Relaxed point defects in Ba7Nb28O43 (P2/m)

Each is one defect in a periodic cell, named by the atoms that it adds and removes. Nearby atoms may have rearranged, and its site needn't be the most stable one. Unless it was free, the lattice is the bulk crystal's, which may come from another functional.

One O vacancy (Ba14Nb56O85), relaxed in r2SCAN:
155
Lattice="9.3881 -8.2544 -0.0001 -9.3881 -8.2544 0.0001 -26.2874 0 -13.1417" pbc="T T T"
O -21.587 -10.369 -13.139
Nb -21.6 -8.254 -13.134
O -21.586 -6.14 -13.139
O -24.414 -14.396 -12.202
Ba -19.773 -12.357 -12.179
O -24.415 -10.383 -12.201
O -29.087 -8.254 -12.209
O -19.719 -8.254 -12.203
Nb -15.013 -8.255 -12.197
O -24.414 -6.126 -12.202
Ba -19.772 -4.153 -12.178
O -24.414 -2.113 -12.203
Nb -24.263 -8.254 -12.127
Nb -22.543 -14.482 -11.262
O -22.54 -12.387 -11.266
O -27.226 -10.384 -11.266
O -17.836 -10.368 -11.264
Nb -22.548 -10.289 -11.266
Nb -17.847 -8.255 -11.254
Nb -22.547 -6.22 -11.266
O -27.224 -6.125 -11.266
O -17.836 -6.141 -11.264
O -22.539 -4.122 -11.266
Nb -22.543 -2.027 -11.262
Nb -27.3 -8.254 -11.114
O -20.662 -14.394 -10.32
Ba -15.943 -12.358 -10.267
O -20.655 -10.367 -10.326
Nb -30.035 -8.255 -10.326
O -25.353 -8.255 -10.337
Nb -20.644 -8.255 -10.318
O -15.96 -8.254 -10.322
O -20.655 -6.142 -10.324
Ba -15.943 -4.151 -10.267
O -20.662 -2.115 -10.32
Nb -18.772 -14.469 -9.397
O -18.774 -12.375 -9.397
O -23.468 -10.371 -9.376
O -14.087 -10.37 -9.384
Nb -18.775 -10.283 -9.39
Nb -23.473 -8.255 -9.389
Nb -14.083 -8.255 -9.384
Nb -18.775 -6.226 -9.39
O -23.468 -6.138 -9.376
O -14.086 -6.14 -9.383
O -18.774 -4.134 -9.397
Nb -18.772 -2.04 -9.398
Nb -26.29 -8.255 -8.451
O -16.9 -14.393 -8.437
O -16.897 -10.37 -8.446
O -21.595 -8.255 -8.446
Nb -16.894 -8.255 -8.441
O -12.205 -8.255 -8.449
O -16.896 -6.139 -8.446
Ba -21.587 -4.124 -8.447
Ba -12.199 -4.13 -8.448
O -16.9 -2.117 -8.437
Nb -15.021 -14.473 -7.5
O -15.025 -12.381 -7.503
O -19.714 -10.37 -7.513
O -10.328 -10.369 -7.512
Nb -15.022 -10.286 -7.501
Nb -19.717 -8.255 -7.514
Nb -10.334 -8.255 -7.499
Nb -15.021 -6.223 -7.501
O -19.714 -6.139 -7.513
O -10.329 -6.14 -7.512
O -15.024 -4.128 -7.504
Nb -15.021 -2.036 -7.5
O -13.144 -14.393 -6.571
O -13.144 -10.37 -6.571
O -17.839 -8.254 -6.57
Nb -13.144 -8.255 -6.571
O -8.448 -8.254 -6.572
O -13.144 -6.139 -6.571
Ba -17.838 -4.127 -6.571
Ba -8.45 -4.127 -6.571
O -13.144 -2.117 -6.571
Nb -13.144 0 -6.571
Nb -11.267 -14.473 -5.642
O -11.263 -12.381 -5.639
O -15.959 -10.369 -5.629
O -6.573 -10.37 -5.628
Nb -11.266 -10.286 -5.64
Nb -15.954 -8.255 -5.643
Nb -6.57 -8.255 -5.628
Nb -11.266 -6.223 -5.641
O -15.958 -6.14 -5.629
O -6.573 -6.139 -5.628
O -11.263 -4.128 -5.638
Nb -11.266 -2.036 -5.642
O -9.387 -14.393 -4.705
O -9.391 -10.37 -4.696
O -14.083 -8.255 -4.693
Nb -9.394 -8.255 -4.701
O -4.693 -8.255 -4.695
Nb 0.002 -8.255 -4.691
O -9.391 -6.139 -4.695
Ba -14.088 -4.13 -4.694
Ba -4.7 -4.124 -4.694
O -9.387 -2.117 -4.704
O -12.201 -10.37 -3.758
O -2.82 -10.371 -3.766
Nb -7.513 -10.283 -3.751
Nb -12.204 -8.255 -3.758
Nb -2.815 -8.255 -3.753
Nb -7.513 -6.226 -3.752
O -12.201 -6.14 -3.758
O -2.819 -6.138 -3.766
Nb -7.515 -14.469 -3.744
O -7.514 -12.375 -3.744
O -7.513 -4.134 -3.744
Nb -7.515 -2.04 -3.744
Ba -10.344 -12.358 -2.875
Ba -10.344 -4.151 -2.875
O -5.626 -14.394 -2.821
O -5.632 -10.367 -2.816
O -10.327 -8.254 -2.819
Nb -5.644 -8.255 -2.824
O -0.934 -8.255 -2.805
Nb 3.748 -8.255 -2.816
O -5.632 -6.142 -2.817
O -5.625 -2.115 -2.821
Nb 1.013 -8.254 -2.028
Nb -3.744 -14.482 -1.88
O -3.747 -12.387 -1.875
O -8.452 -10.368 -1.877
O 0.938 -10.384 -1.875
Nb -3.739 -10.289 -1.876
Nb -8.441 -8.255 -1.888
Nb -3.74 -6.22 -1.876
O -8.451 -6.141 -1.877
O 0.937 -6.125 -1.876
O -3.748 -4.122 -1.875
Nb -3.744 -2.027 -1.879
Ba -6.515 -12.357 -0.963
Nb -2.024 -8.254 -1.015
Ba -6.515 -4.153 -0.963
O -1.873 -14.396 -0.94
O -1.872 -10.383 -0.941
Nb -11.275 -8.255 -0.945
O -6.568 -8.254 -0.939
O 2.799 -8.254 -0.933
O -1.873 -6.126 -0.939
O -1.874 -2.113 -0.939
Nb 0 -14.523 0
O 0 -12.37 0
Nb 0 -10.474 0
O -4.7 -10.369 -0.002
Nb -4.687 -8.254 -0.007
O 0 -8.255 0
O -4.701 -6.14 -0.003
Nb 0 -6.036 0
O 0 -4.14 0
Nb 0 -1.986 0
